Relaxed surfaces of CuGa2 (P4/mmm)

Miller indices refer to the conventional cell with roughly a = 2.8 Å, c = 5.8 Å. A slab's termination, or an adsorbate's site, needn't be the most stable one. Unless it was free, the lattice is the bulk crystal's, which may come from another functional.

A (101) slab (6 Cu and 12 Ga atoms), relaxed in r2SCAN:
18
Lattice="2.8149 0 0 0 6.4009 0 0 0 27.8761" pbc="T T F"
Ga 1.407 0.854 7.351
Cu 0 5.28 7.758
Ga 1.407 3.266 7.961
Ga 1.407 5.988 9.796
Cu 0 3.955 10.17
Ga 1.407 1.933 10.551
Ga 1.407 4.751 12.212
Cu 0 2.69 12.644
Ga 1.407 0.651 13.168
Ga 1.407 3.486 14.708
Cu 0 1.447 15.232
Ga 1.407 5.786 15.664
Ga 1.407 2.204 17.325
Cu 0 0.182 17.706
Ga 1.407 4.549 18.081
Ga 1.407 0.87 19.915
Cu 0 5.258 20.118
Ga 1.407 3.282 20.525

A (100) slab (12 Cu and 24 Ga atoms), relaxed in r2SCAN:
36
Lattice="2.8149 0 0 0 11.4974 0 0 0 31.0294" pbc="T T F"
Ga 1.407 1.611 7.208
Ga 1.407 4.137 7.208
Cu 0 0.077 8.552
Cu 0 5.672 8.552
Ga 1.407 7.369 9.73
Ga 1.407 9.877 9.73
Ga 1.407 1.637 10.004
Ga 1.407 4.112 10.004
Cu 0 5.77 11.328
Cu 0 11.476 11.328
Ga 1.407 7.391 12.642
Ga 1.407 9.855 12.642
Ga 1.407 1.629 12.747
Ga 1.407 4.12 12.747
Cu 0 5.759 14.116
Cu 0 11.487 14.116
Ga 1.407 1.632 15.547
Ga 1.407 4.117 15.547
Ga 1.407 7.38 15.483
Ga 1.407 9.866 15.483
Cu 0 0.01 16.913
Cu 0 5.739 16.913
Ga 1.407 7.377 18.282
Ga 1.407 9.869 18.282
Ga 1.407 1.642 18.388
Ga 1.407 4.106 18.388
Cu 0 0.021 19.701
Cu 0 5.727 19.701
Ga 1.407 7.386 21.026
Ga 1.407 9.86 21.026
Ga 1.407 1.62 21.299
Ga 1.407 4.129 21.299
Cu 0 5.826 22.477
Cu 0 11.42 22.477
Ga 1.407 7.36 23.822
Ga 1.407 9.886 23.822

A (001) slab (3 Cu and 6 Ga atoms), relaxed in r2SCAN:
9
Lattice="2.8149 0 0 0 2.8149 0 0 0 28.8946" pbc="T T F"
Ga 1.407 1.407 6.904
Cu 0 0 8.743
Ga 1.407 1.407 10.314
Ga 1.407 1.407 12.821
Cu 0 0 14.447
Ga 1.407 1.407 16.074
Ga 1.407 1.407 18.58
Cu 0 0 20.151
Ga 1.407 1.407 21.991

A (102) slab (8 Cu and 16 Ga atoms), relaxed in r2SCAN:
24
Lattice="2.8149 0 0 0 8.0462 0 0 0 28.4858" pbc="T T F"
Ga 1.407 2.138 7.174
Cu 0 4.222 7.231
Ga 1.407 6.242 7.296
Ga 1.407 0.064 8.947
Cu 0 2.111 9.431
Ga 1.407 4.206 9.372
Ga 1.407 6.102 10.98
Cu 0 0.173 11.204
Ga 1.407 2.312 11.504
Cu 0 6.276 13.147
Ga 1.407 4.158 13.152
Ga 1.407 0.326 13.39
Ga 1.407 2.148 15.095
Cu 0 4.244 15.339
Ga 1.407 6.362 15.334
Ga 1.407 0.162 16.982
Cu 0 2.3 17.282
Ga 1.407 4.418 17.506
Cu 0 0.363 19.054
Ga 1.407 6.314 19.114
Ga 1.407 2.41 19.538
Ga 1.407 4.278 21.189
Ga 1.407 0.335 21.312
Cu 0 6.298 21.254
